Relaxed point defects in Mg2GeS4 (Pnma)

Each is one defect in a periodic cell, named by the atoms that it adds and removes. Nearby atoms may have rearranged, and its site needn't be the most stable one. Unless it was free, the lattice is the bulk crystal's, which may come from another functional.

Fe in place of one Ge atom (FeGe7Mg16S32, charge -2, atomic moments summing to 3.6 μB), loosely relaxed in r2SCAN:
56
Lattice="0 7.4636 -6.0233 0 7.4636 6.0233 12.8275 0 0" pbc="T T T"
S 11.931 5.599 -4.49
S 2.122 7.349 -4.536
S 8.567 7.321 -4.511
S 5.254 9.331 -4.348
Ge 1.146 5.616 -3.548
Mg 9.837 5.595 -2.999
Mg 6.39 7.476 -2.916
Mg 3.089 9.33 -2.904
Mg 6.386 11.174 -2.894
Ge 11.695 9.327 -2.473
S 7.602 5.561 -1.667
S 4.252 7.49 -1.59
S 7.381 9.316 -1.576
S 4.24 11.166 -1.577
S 4.26 3.609 -1.462
S 10.685 3.595 -1.498
S 10.715 7.571 -1.504
S 0.891 9.33 -1.524
S 10.708 11.08 -1.502
S 7.305 1.862 -1.439
S 1.153 5.587 -1.348
S 1.146 13.071 -1.35
Fe 5.271 9.326 -0.558
Ge 5.268 1.865 -0.502
Mg 3.49 5.674 -0.082
Mg 9.277 9.323 -0.06
Mg 3.481 12.989 -0.085
Mg 0.012 0.007 -0.002
Mg 0.014 3.725 -0.003
Mg 0.009 7.462 0.007
Mg 0.007 11.196 0.006
Mg 9.347 1.866 0.054
Ge 7.538 5.595 0.53
Ge 7.54 13.061 0.526
S 11.638 1.867 1.348
S 11.613 9.33 1.333
S 2.128 3.848 1.484
S 8.557 3.869 1.521
S 5.531 5.57 1.494
S 11.931 5.595 1.534
S 2.133 7.328 1.505
S 8.566 7.328 1.502
S 2.135 11.331 1.503
S 8.565 11.327 1.498
S 5.53 13.081 1.484
S 5.221 9.345 1.727
Ge 1.147 5.578 2.474
Mg 9.837 5.596 3.026
Mg 6.349 7.527 2.966
Mg 3.083 9.33 2.968
Mg 6.355 11.139 2.974
Ge 11.692 9.33 3.529
S 7.601 5.644 4.355
S 10.687 7.599 4.524
S 0.894 9.33 4.465
S 4.26 7.586 4.559

Fe in place of one Ge atom (FeGe7Mg16S32, atomic moments summing to 3.6 μB), relaxed in r2SCAN:
56
Lattice="0 7.4636 -6.0233 0 7.4636 6.0233 12.8275 0 0" pbc="T T T"
S 11.939 5.604 -4.488
S 2.137 7.346 -4.548
S 8.564 7.318 -4.511
S 5.228 9.324 -4.354
Ge 1.143 5.611 -3.549
Mg 2.95 9.345 -3.055
Mg 6.416 3.734 -2.993
Mg 9.863 5.591 -2.982
Mg 6.429 7.457 -3.024
Mg 6.381 11.152 -2.952
Ge 11.681 9.326 -2.485
S 7.595 5.592 -1.646
S 4.269 7.608 -1.612
S 7.313 1.863 -1.465
S 4.281 3.622 -1.5
S 10.691 3.607 -1.493
S 10.694 7.582 -1.499
S 0.883 9.341 -1.542
S 4.194 11.022 -1.473
S 10.667 11.055 -1.493
S 1.209 5.619 -1.352
S 7.282 9.241 -1.428
S 1.175 13.07 -1.352
Fe 5.234 9.287 -0.561
Ge 5.285 1.882 -0.526
Mg 9.384 1.866 0.036
Mg 0.011 3.74 -0.006
Mg 3.469 5.619 -0.02
Mg 0.005 7.473 -0.002
Mg 9.367 9.306 0.03
Mg 12.822 11.2 -0.001
Mg 3.446 13.063 -0.041
Ge 7.55 13.044 0.533
Ge 7.543 5.577 0.552
S 11.646 1.873 1.343
S 11.641 9.333 1.341
S 8.537 3.834 1.536
S 2.149 3.875 1.488
S 5.515 5.597 1.504
S 11.944 5.604 1.53
S 2.153 7.349 1.492
S 8.567 7.308 1.529
S 2.144 11.339 1.492
S 8.559 11.316 1.522
S 5.522 13.059 1.474
S 5.269 9.385 1.613
Ge 1.146 5.609 2.476
Mg 9.861 5.58 3.041
Mg 6.426 7.486 3.003
Mg 2.991 9.367 2.971
Ge 11.688 9.333 3.536
S 7.578 5.564 4.361
S 4.28 7.622 4.485
S 10.684 7.594 4.521
S 0.89 9.339 4.476
Mg 12.822 7.472 6.014

Fe in place of one Ge atom (FeGe7Mg16S32, charge +2, atomic moments summing to 1.8 μB), relaxed in r2SCAN:
56
Lattice="0 7.4636 -6.0233 0 7.4636 6.0233 12.8275 0 0" pbc="T T T"
Mg 12.802 7.456 -5.999
S 11.959 5.588 -4.47
S 2.154 7.33 -4.491
S 8.559 7.322 -4.535
S 5.2 9.329 -4.371
Ge 1.153 5.574 -3.522
Mg 6.426 7.465 -3.121
Mg 2.865 9.33 -3.098
Mg 9.891 5.602 -2.97
Mg 6.475 3.812 -2.928
Ge 11.673 9.329 -2.474
S 7.594 5.694 -1.661
S 4.28 3.582 -1.584
S 0.865 1.865 -1.485
S 10.679 3.612 -1.489
S 4.28 7.645 -1.486
S 10.663 7.599 -1.478
S 0.883 9.33 -1.528
S 4.287 11.017 -1.486
S 10.66 11.057 -1.478
S 7.19 9.33 -1.403
S 1.225 5.604 -1.328
S 1.224 13.052 -1.327
Fe 5.224 9.329 -0.682
Ge 5.271 1.864 -0.561
Mg 9.404 1.864 0.009
Mg 12.804 3.738 0.025
Mg 3.428 5.491 0.018
Mg 0.002 7.464 0.006
Mg 0.001 11.193 0.006
Mg 3.427 13.165 0.019
Mg 9.475 9.328 0.115
Ge 7.56 5.631 0.534
Ge 7.56 13.027 0.535
S 5.204 9.326 1.347
S 11.637 1.867 1.36
S 11.695 9.329 1.368
S 2.157 3.864 1.531
S 8.557 3.872 1.486
S 5.514 5.636 1.466
S 2.174 7.335 1.49
S 8.539 7.36 1.544
S 2.176 11.324 1.489
S 8.538 11.296 1.544
S 5.515 13.023 1.467
S 11.961 5.606 1.554
Ge 1.154 5.619 2.502
Mg 6.426 3.73 2.902
Mg 2.832 9.33 3.014
Mg 9.891 5.59 3.053
Mg 6.476 7.383 3.093
Ge 11.678 9.33 3.559
S 7.594 5.502 4.363
S 4.28 7.611 4.435
S 10.681 7.583 4.532
S 7.292 9.329 4.51

Fe in place of one Ge atom (FeGe7Mg16S32, charge -4, atomic moments summing to 3.6 μB), loosely relaxed in r2SCAN:
56
Lattice="0 7.4636 -6.0233 0 7.4636 6.0233 12.8275 0 0" pbc="T T T"
S 11.932 5.597 -4.498
S 2.145 7.256 -4.47
S 8.538 7.333 -4.528
S 5.23 9.331 -4.352
Ge 1.12 5.553 -3.505
Mg 9.878 5.474 -2.984
Mg 6.375 7.471 -2.934
Mg 3.042 9.33 -2.918
Mg 6.37 11.182 -2.914
Ge 11.643 9.328 -2.515
S 7.591 5.572 -1.685
S 4.235 7.496 -1.573
S 10.659 7.529 -1.635
S 0.855 9.331 -1.582
S 7.325 9.319 -1.584
S 10.652 11.124 -1.633
S 4.228 11.153 -1.557
S 7.33 1.864 -1.462
S 10.762 3.613 -1.483
S 4.359 3.664 -1.443
S 1.132 5.613 -1.304
S 1.128 13.046 -1.306
S 1.375 1.866 -0.988
Ge 5.291 1.865 -0.514
Fe 5.241 9.318 -0.512
Mg 9.278 9.323 -0.166
Mg 9.484 1.864 -0.101
Mg 0.048 0.038 -0.009
Mg 0.049 3.695 -0.009
Mg 3.431 5.692 -0.046
Mg 12.706 7.519 -0.003
Mg 12.706 11.14 -0.006
Mg 3.425 12.967 -0.049
Ge 7.525 5.572 0.517
Ge 7.527 13.086 0.515
S 11.384 9.33 1.026
S 11.642 1.867 1.328
S 2.148 3.94 1.549
S 8.526 3.858 1.501
S 5.508 5.581 1.487
S 11.931 5.595 1.525
S 8.526 7.329 1.465
S 8.526 11.327 1.46
S 5.507 13.074 1.479
S 2.059 7.417 1.555
S 2.062 11.241 1.552
S 5.156 9.345 1.77
Ge 1.12 5.639 2.518
Mg 9.877 5.717 3.04
Mg 6.364 7.53 2.952
Mg 6.37 11.137 2.959
Mg 3 9.33 3.152
Ge 12.079 9.332 3.391
S 7.589 5.633 4.338
S 10.767 7.583 4.535
S 4.358 7.532 4.577

Fe in place of one Ge atom (FeGe7Mg16S32, charge -3, atomic moments summing to 4.3 μB), loosely relaxed in r2SCAN:
56
Lattice="0 7.4636 -6.0233 0 7.4636 6.0233 12.8275 0 0" pbc="T T T"
S 5.524 5.622 -4.537
S 11.939 5.608 -4.488
S 8.56 7.327 -4.513
S 2.128 7.371 -4.528
S 5.234 9.33 -4.338
Ge 1.146 5.637 -3.548
Mg 9.851 5.641 -2.971
Mg 6.399 7.481 -2.916
Mg 6.4 11.176 -2.911
Mg 3.053 9.331 -2.827
Ge 11.7 9.332 -2.49
S 7.577 5.553 -1.665
S 10.672 3.615 -1.56
S 4.278 7.478 -1.571
S 7.386 9.326 -1.579
S 4.278 11.181 -1.57
S 4.258 3.603 -1.461
S 7.302 1.864 -1.435
S 10.687 7.494 -1.405
S 0.966 9.329 -1.394
S 10.679 11.164 -1.399
S 1.164 5.579 -1.347
S 1.16 13.076 -1.346
Fe 5.284 9.329 -0.556
Ge 5.266 1.864 -0.493
Mg 3.476 5.665 -0.075
Mg 9.327 9.326 -0.087
Mg 3.474 12.994 -0.077
Mg 9.403 1.865 0.015
Mg 12.823 3.705 -0.03
Mg 12.826 7.46 -0.003
Mg 12.824 11.197 -0.003
Ge 7.541 5.602 0.533
Ge 7.542 13.056 0.532
S 11.64 1.865 1.148
S 11.614 9.33 1.321
S 2.131 3.824 1.493
S 8.555 3.866 1.51
S 5.524 5.573 1.49
S 11.938 5.584 1.533
S 2.14 7.304 1.508
S 8.542 7.333 1.519
S 8.539 11.323 1.519
S 2.143 11.354 1.505
S 5.201 9.333 1.726
Ge 1.145 5.555 2.476
Mg 6.348 7.525 2.97
Mg 3.053 9.329 2.951
Mg 6.349 11.135 2.972
Mg 9.851 5.551 3.052
Ge 11.686 9.33 3.509
S 7.578 5.645 4.358
S 0.909 9.329 4.413
S 10.675 7.578 4.459
S 4.256 7.59 4.56
Mg 12.823 7.489 5.994

Fe in place of one Ge atom (FeGe7Mg16S32, charge -1, atomic moments summing to 4.4 μB), loosely relaxed in r2SCAN:
56
Lattice="0 7.4636 -6.0233 0 7.4636 6.0233 12.8275 0 0" pbc="T T T"
S 11.936 5.598 -4.489
S 2.134 7.342 -4.532
S 8.558 7.327 -4.504
S 5.243 9.327 -4.349
Ge 1.144 5.608 -3.545
Mg 9.85 5.596 -2.992
Mg 3.025 9.332 -2.978
Mg 6.399 7.472 -2.95
Mg 6.398 11.183 -2.949
Ge 11.693 9.329 -2.48
S 7.594 5.576 -1.665
S 4.253 7.542 -1.551
S 4.257 11.115 -1.55
S 7.304 1.861 -1.458
S 4.267 3.603 -1.486
S 10.683 3.598 -1.5
S 10.701 7.585 -1.5
S 0.892 9.331 -1.532
S 7.338 9.327 -1.519
S 10.696 11.072 -1.501
S 1.167 5.595 -1.348
S 1.167 13.067 -1.348
Fe 5.265 9.327 -0.557
Ge 5.273 1.864 -0.513
Mg 3.467 5.642 -0.06
Mg 3.467 13.02 -0.062
Mg 0.008 0.005 -0.002
Mg 9.363 1.865 0.042
Mg 0.009 3.729 -0.006
Mg 0.005 7.465 0.004
Mg 9.325 9.327 -0.019
Mg 0.004 11.197 0.002
Ge 7.543 5.593 0.532
Ge 7.543 13.06 0.533
S 11.644 1.87 1.345
S 11.626 9.333 1.336
S 2.136 3.855 1.49
S 8.556 3.863 1.52
S 5.524 5.583 1.484
S 11.936 5.597 1.533
S 2.138 7.332 1.503
S 8.561 7.327 1.51
S 2.141 11.33 1.499
S 8.558 11.325 1.51
S 5.524 13.074 1.485
S 5.231 9.325 1.68
Ge 1.143 5.588 2.478
Mg 9.85 5.596 3.031
Mg 6.377 7.494 2.989
Mg 3.034 9.333 2.972
Mg 6.377 11.158 2.989
Ge 11.69 9.33 3.532
S 7.595 5.614 4.36
S 4.263 7.592 4.535
S 10.687 7.597 4.525
S 0.892 9.33 4.471

Fe in place of one Ge atom (FeGe7Mg16S32, charge +1, atomic moments summing to 2.7 μB), relaxed in r2SCAN:
56
Lattice="0 7.4636 -6.0233 0 7.4636 6.0233 12.8275 0 0" pbc="T T T"
S 2.142 7.329 -4.553
S 11.95 5.588 -4.487
S 8.547 7.339 -4.5
S 5.211 9.329 -4.364
Ge 1.153 5.589 -3.551
Mg 2.884 9.329 -3.118
Mg 6.466 3.754 -2.964
Mg 9.877 5.607 -2.972
Mg 6.399 7.476 -3.043
Ge 11.666 9.329 -2.483
S 4.291 3.587 -1.558
S 7.583 5.653 -1.648
S 0.873 9.329 -1.55
S 7.324 1.865 -1.466
S 10.687 3.61 -1.492
S 10.658 7.6 -1.486
S 4.213 7.682 -1.55
S 4.217 10.975 -1.549
S 10.655 11.057 -1.486
S 1.219 5.614 -1.357
S 7.199 9.329 -1.351
S 1.218 13.041 -1.357
Fe 5.201 9.328 -0.571
Ge 5.292 1.865 -0.543
Mg 9.402 1.865 0.037
Mg 12.821 3.74 -0.002
Mg 3.452 5.566 -0.014
Mg 12.826 7.468 -0.004
Mg 12.826 11.189 -0.004
Mg 3.451 13.093 -0.013
Mg 12.82 14.917 -0.002
Mg 9.409 9.329 0.09
Ge 7.552 5.607 0.549
Ge 7.552 13.051 0.549
S 11.645 1.866 1.348
S 11.662 9.33 1.352
S 2.146 3.866 1.47
S 8.544 3.854 1.523
S 5.516 5.622 1.485
S 11.951 5.604 1.536
S 2.162 7.34 1.484
S 8.57 7.327 1.545
S 5.352 9.329 1.532
S 2.164 11.319 1.483
S 8.567 11.329 1.544
S 5.515 13.039 1.484
Ge 1.153 5.604 2.471
Mg 6.399 3.719 2.979
Mg 2.914 9.33 2.996
Mg 9.877 5.585 3.051
Mg 6.469 7.44 3.059
Ge 11.683 9.33 3.547
S 7.584 5.541 4.376
S 4.291 7.608 4.462
S 10.688 7.584 4.53
S 0.878 9.329 4.502

Al in place of one Ge atom (AlGe7Mg16S32, charge +1), relaxed in r2SCAN:
56
Lattice="0 7.4636 -6.0233 0 7.4636 6.0233 12.8275 0 0" pbc="T T T"
S 8.592 7.334 -4.553
S 11.923 5.611 -4.522
S 2.037 7.399 -4.507
S 5.162 9.379 -4.258
Ge 1.092 5.597 -3.54
Mg 2.7 9.429 -3.335
Mg 6.528 7.536 -3.099
Mg 9.862 5.628 -2.999
Mg 6.452 3.737 -2.945
Ge 11.565 9.386 -2.543
S 7.564 5.645 -1.664
S 0.762 9.381 -1.661
S 4.276 3.634 -1.453
S 10.68 3.642 -1.547
S 10.641 7.628 -1.526
S 7.417 9.416 -1.548
S 10.657 11.15 -1.526
S 7.313 1.895 -1.352
S 1.194 5.642 -1.36
S 1.26 13.08 -1.36
S 4.591 7.363 -1.343
S 3.678 9.268 -1.112
Ge 5.274 1.913 -0.453
Al 5.732 9.029 -0.236
Mg 12.815 7.519 -0.067
Mg 12.825 11.234 -0.061
Mg 9.418 1.886 -0.006
Mg 12.776 3.798 -0.041
Mg 9.431 9.393 0.005
Mg 3.455 5.541 0.06
Mg 3.409 13.367 0.149
Ge 7.56 5.65 0.533
Ge 7.574 13.052 0.516
S 11.612 1.912 1.286
S 11.678 9.379 1.299
S 8.678 3.943 1.44
S 2.094 3.964 1.465
S 11.93 5.678 1.517
S 2.159 7.401 1.462
S 8.516 7.417 1.497
S 8.562 11.335 1.526
S 2.192 11.402 1.451
S 5.541 13.052 1.457
S 5.559 5.555 1.566
S 5.336 9.336 1.854
Ge 1.114 5.719 2.474
Mg 6.671 3.681 2.869
Mg 9.867 5.673 3.022
Mg 3 9.376 2.974
Mg 6.433 7.495 3.117
Ge 11.704 9.382 3.491
S 7.569 5.59 4.347
S 10.692 7.637 4.47
S 0.891 9.375 4.46
S 4.262 7.639 4.592
Mg 12.786 7.483 5.97

Al in place of one Ge atom (AlGe7Mg16S32, charge +3), loosely relaxed in r2SCAN:
56
Lattice="0 7.4636 -6.0233 0 7.4636 6.0233 12.8275 0 0" pbc="T T T"
S 8.63 7.329 -4.567
S 11.935 5.618 -4.498
S 2.036 7.416 -4.51
S 5.194 9.403 -4.267
Ge 1.107 5.62 -3.524
Mg 2.776 9.45 -3.425
Mg 6.542 7.543 -3.192
Mg 6.46 3.751 -2.977
Mg 9.867 5.594 -3.021
Ge 11.546 9.305 -2.582
S 7.521 5.696 -1.668
S 0.884 1.96 -1.557
S 0.82 9.388 -1.582
S 10.668 3.65 -1.528
S 4.29 3.671 -1.46
S 10.664 7.591 -1.509
S 7.365 9.378 -1.542
S 10.738 11.097 -1.546
S 7.308 1.908 -1.394
S 4.447 7.367 -1.413
S 1.229 5.692 -1.342
S 1.255 13.073 -1.332
S 3.411 9.134 -1.055
Ge 5.283 1.943 -0.472
Al 5.701 8.946 -0.236
Mg 9.408 1.881 -0.032
Mg 12.76 3.828 -0.028
Mg 12.813 7.512 0.016
Mg 9.435 9.361 0.032
Mg 0.053 11.249 0.045
Mg 3.461 5.506 0.118
Mg 3.418 13.393 0.137
Ge 7.575 5.662 0.533
Ge 7.611 13.047 0.501
S 11.639 1.893 1.281
S 11.681 9.389 1.307
S 8.69 3.945 1.427
S 5.567 13.054 1.423
S 2.06 3.958 1.47
S 11.924 5.672 1.531
S 2.153 7.379 1.502
S 8.514 7.432 1.502
S 8.573 11.315 1.508
S 2.229 11.427 1.486
S 5.575 5.585 1.574
S 5.263 9.366 1.804
Ge 1.101 5.703 2.51
Mg 6.69 3.694 2.853
Mg 9.889 5.706 2.996
Mg 2.951 9.378 2.982
Mg 6.442 7.499 3.112
Ge 11.693 9.399 3.497
S 7.627 5.577 4.331
S 10.71 7.64 4.473
S 4.261 7.678 4.573
Mg 12.794 7.469 5.964

Al in place of one Ge atom (AlGe7Mg16S32, charge +2, atomic moments summing to 0.7 μB), loosely relaxed in r2SCAN:
56
Lattice="0 7.4636 -6.0233 0 7.4636 6.0233 12.8275 0 0" pbc="T T T"
S 8.612 7.281 -4.607
S 11.868 5.587 -4.485
S 1.995 7.346 -4.527
S 5.204 9.385 -4.358
Ge 1.027 5.606 -3.471
Mg 6.506 7.476 -3.192
Mg 2.886 9.122 -3.09
Mg 9.872 5.588 -2.965
Mg 6.412 3.881 -2.929
Ge 11.714 9.34 -2.482
S 7.63 5.679 -1.682
S 4.278 7.365 -1.738
S 4.241 3.604 -1.586
S 7.435 9.273 -1.649
S 0.836 1.852 -1.482
S 10.68 3.612 -1.502
S 10.748 7.588 -1.486
S 0.933 9.352 -1.514
S 10.718 11.081 -1.504
S 1.148 5.598 -1.291
S 1.231 13.055 -1.307
Al 5.524 8.809 -0.748
Ge 5.24 1.911 -0.556
S 4.275 10.797 -0.602
Mg 3.449 5.577 -0.061
Mg 9.396 1.864 -0.04
Mg -0.001 3.725 0.047
Mg 0.023 7.474 0.034
Mg 9.425 9.329 -0.015
Mg 12.808 11.205 0.015
Mg 12.727 14.902 -0.012
Mg 3.372 13.275 0.088
Ge 7.59 5.667 0.51
Ge 7.584 12.995 0.503
S 4.84 9.813 1.12
S 11.657 9.334 1.338
S 11.634 1.874 1.353
S 8.681 3.932 1.397
S 5.541 13.123 1.424
S 5.558 5.647 1.478
S 2.199 7.346 1.508
S 8.503 7.423 1.528
S 8.467 11.236 1.528
S 2.233 3.853 1.574
S 12.009 5.6 1.577
S 2.064 11.37 1.58
Ge 1.209 5.594 2.518
Mg 6.683 3.637 2.822
Mg 9.932 5.615 3.025
Mg 2.785 9.34 3.053
Mg 6.526 7.305 3.211
Ge 11.667 9.349 3.525
S 7.641 5.448 4.335
S 4.282 7.628 4.443
S 10.654 7.602 4.493
S 7.253 9.358 4.488

Al in place of one Ge atom (AlGe15Mg32S64, charge -1), relaxed in r2SCAN:
112
Lattice="0 -7.4636 -12.0466 0 7.4636 -12.0466 12.8275 -7.4636 0" pbc="T T T"
Mg 0.006 0.003 -24.074
Ge 1.138 -1.851 -21.585
Mg 6.412 -3.723 -21.057
Ge 11.689 -5.6 -20.534
S 7.613 -1.876 -19.713
S 4.272 -3.86 -19.559
S 4.272 0.109 -19.577
S 0.883 1.866 -19.581
S 10.683 -7.333 -19.547
S 7.298 -5.596 -19.518
S 10.684 -3.864 -19.549
S 1.166 -1.866 -19.392
Ge 5.269 -5.596 -18.572
Mg 3.468 -1.804 -18.124
Mg 9.374 -5.596 -18.019
Mg 0.001 -3.732 -18.047
Mg 0.005 0.002 -18.046
Mg 0.005 3.731 -18.048
Ge 7.558 -1.857 -17.519
S 11.645 -5.597 -16.704
S 2.152 -3.592 -16.56
S 5.531 -1.872 -16.576
S 11.945 -9.328 -16.507
S 8.558 -7.591 -16.534
S 8.558 -3.6 -16.535
S 2.144 -0.122 -16.548
S 5.236 -5.597 -16.377
Ge 1.151 -1.862 -15.567
Mg 2.966 -5.596 -15.075
Mg 6.384 0.041 -15.061
Mg 3.032 1.867 -15.077
Mg 9.858 -9.331 -15.011
Mg 6.416 -7.469 -15.034
Mg 6.416 -3.724 -15.035
Mg 9.859 -1.864 -15.011
Ge 11.696 -5.599 -14.511
S 7.59 -9.341 -13.696
S 7.59 -1.852 -13.698
S 0.886 -5.597 -13.574
S 0.896 1.866 -13.571
S 10.687 -11.328 -13.525
S 4.27 -7.33 -13.538
S 10.689 -7.332 -13.523
S 7.299 -5.597 -13.503
S 4.27 -3.862 -13.538
S 10.69 -3.865 -13.523
S 4.265 0.123 -13.501
S 10.686 0.132 -13.524
S 7.302 1.868 -13.478
S 4.265 3.613 -13.502
S 1.193 -1.868 -13.371
S 1.193 5.602 -13.371
Ge 5.273 -5.596 -12.547
Ge 5.274 1.868 -12.538
Mg 3.458 -9.319 -12.03
Mg 9.373 -5.596 -11.99
Mg 0.007 -3.732 -12.028
Mg 3.458 -1.873 -12.03
Mg 0.012 0 -12.03
Mg 9.371 1.868 -11.991
Mg 0.012 3.733 -12.031
Ge 7.556 -9.319 -11.501
Ge 7.556 -1.87 -11.503
S 11.644 -13.06 -10.682
S 11.655 -5.597 -10.686
S 8.557 -11.059 -10.51
S 5.538 -9.316 -10.54
S 11.943 -9.328 -10.498
S 2.132 -7.579 -10.526
S 8.56 -7.591 -10.513
S 2.132 -3.612 -10.527
S 8.559 -3.601 -10.514
S 5.539 -1.875 -10.541
S 11.943 -1.865 -10.498
S 2.14 -0.133 -10.516
S 8.558 -0.133 -10.51
S 2.14 3.868 -10.515
S 5.243 -5.596 -10.362
S 5.234 1.867 -10.343
Ge 1.139 -1.877 -9.539
Mg 9.867 -9.323 -8.995
Mg 3.026 -5.599 -8.967
Mg 9.866 -1.873 -8.996
Mg 6.412 -0.005 -9.01
Mg 2.97 1.867 -9.034
Mg 6.405 -7.443 -8.947
Mg 6.402 -3.747 -8.947
Ge 11.693 -5.599 -8.491
S 7.612 -1.852 -7.666
S 10.703 -7.34 -7.506
S 7.317 -5.595 -7.494
S 10.703 -3.857 -7.507
S 4.27 -3.838 -7.529
S 4.272 0.132 -7.512
S 0.89 1.866 -7.537
S 1.165 -1.863 -7.346
Al 5.274 -5.596 -6.534
Mg 3.467 -1.924 -6.077
Mg 9.328 -5.596 -6.029
Mg 0.001 0.002 -5.999
Ge 7.556 -1.868 -5.472
S 11.628 -5.596 -4.666
S 11.946 -9.33 -4.461
S 8.568 -7.594 -4.486
S 2.144 -3.607 -4.502
S 8.567 -3.597 -4.488
S 5.53 -1.855 -4.53
S 2.152 -0.138 -4.513
S 5.236 -5.596 -4.319
Ge 1.151 -1.868 -3.52
Mg 6.384 -3.769 -3.016
Ge 11.685 -5.599 -2.474

Li in place of one Mg atom (Ge8LiMg15S32, charge +3), relaxed in r2SCAN:
56
Lattice="0 7.4636 -6.0233 0 7.4636 6.0233 12.8275 0 0" pbc="T T T"
S 8.587 7.317 -4.558
S 1.933 7.283 -4.501
S 11.845 5.604 -4.381
S 5.385 9.352 -4.374
Ge 1.068 5.535 -3.468
Li 3.523 8.426 -3.402
Mg 6.334 3.772 -3.005
Mg 9.751 5.507 -3.024
Mg 6.523 7.485 -3.039
Ge 11.128 9.319 -2.649
S 2.541 10.315 -2.308
S 7.596 5.613 -1.68
S 10.571 3.54 -1.584
S 0.817 1.876 -1.467
S 4.211 3.615 -1.463
S 4.416 7.515 -1.473
S 10.726 7.562 -1.489
S 7.314 9.397 -1.465
S 10.717 11.072 -1.477
S 4.258 11.161 -1.444
S 1.1 13.058 -1.252
S 1.191 5.62 -1.242
Ge 5.273 1.878 -0.53
Ge 5.324 9.241 -0.486
Mg 12.595 3.801 -0.176
Mg 9.243 1.837 -0.07
Mg 3.586 5.672 -0.056
Mg 12.708 14.873 0.011
Mg 3.366 13.204 0.089
Mg 12.73 7.313 0.181
Mg 9.299 9.345 0.151
Mg 12.722 11.296 0.196
Ge 7.551 5.623 0.506
Ge 7.51 13.068 0.503
S 11.613 1.882 1.322
S 11.665 9.288 1.292
S 8.62 3.896 1.454
S 5.539 5.585 1.493
S 2.111 7.289 1.521
S 8.521 7.36 1.515
S 2.073 11.28 1.538
S 8.471 11.319 1.502
S 5.492 13.096 1.476
S 11.91 5.473 1.597
S 5.165 9.347 1.672
S 2.24 3.786 1.939
Ge 1.066 5.658 2.6
Mg 6.533 3.72 2.903
Mg 9.764 5.666 3.022
Mg 6.353 7.471 3.015
Mg 2.918 9.339 3.065
Ge 11.666 9.286 3.52
S 7.538 5.593 4.337
S 4.214 7.617 4.541
S 10.646 7.566 4.5
S 7.251 9.349 4.468

Li in place of one Mg atom (Ge8LiMg15S32, charge +2, atomic moments summing to 0.7 μB), loosely relaxed in r2SCAN:
56
Lattice="0 7.4636 -6.0233 0 7.4636 6.0233 12.8275 0 0" pbc="T T T"
Mg 12.771 7.471 -5.96
S 5.535 5.625 -4.535
S 2.09 7.22 -4.513
S 8.58 7.339 -4.54
S 11.918 5.581 -4.418
S 5.308 9.345 -4.369
Ge 1.136 5.497 -3.502
Li 3.26 8.845 -3.235
Mg 6.393 3.76 -3.005
Mg 9.838 5.606 -3.013
Mg 6.488 7.515 -3.015
Ge 11.591 9.433 -2.612
S 1.028 9.793 -2.181
S 7.625 5.63 -1.688
S 10.637 3.581 -1.608
S 0.876 1.869 -1.509
S 4.233 3.61 -1.466
S 10.869 7.645 -1.522
S 4.36 7.67 -1.512
S 7.366 9.371 -1.473
S 10.668 11.104 -1.489
S 4.496 11.228 -1.426
S 1.236 5.555 -1.267
S 1.152 13.135 -1.234
Ge 5.29 1.874 -0.521
Ge 5.357 9.371 -0.492
Mg 3.643 5.742 -0.191
Mg 9.292 1.865 -0.059
Mg 12.644 3.71 -0.089
Mg 9.41 9.341 0.045
Mg 12.765 11.302 0.03
Mg 3.455 13.099 0.036
Mg 12.766 7.26 0.137
Ge 7.577 5.628 0.502
Ge 7.557 13.064 0.523
S 11.499 1.859 1.247
S 11.753 9.284 1.266
S 8.595 3.891 1.464
S 5.544 5.6 1.452
S 2.175 7.069 1.532
S 8.559 7.363 1.505
S 2.112 11.225 1.495
S 8.54 11.321 1.495
S 11.878 5.488 1.589
S 5.205 9.347 1.687
S 1.726 3.368 2.195
Ge 1.016 5.544 2.639
Mg 6.496 3.721 2.933
Mg 6.385 7.489 2.985
Mg 2.962 9.309 3.03
Mg 9.784 5.632 3.051
Ge 11.714 9.314 3.49
S 7.55 5.64 4.348
S 4.262 7.611 4.523
S 10.688 7.595 4.481
S 7.284 9.352 4.495
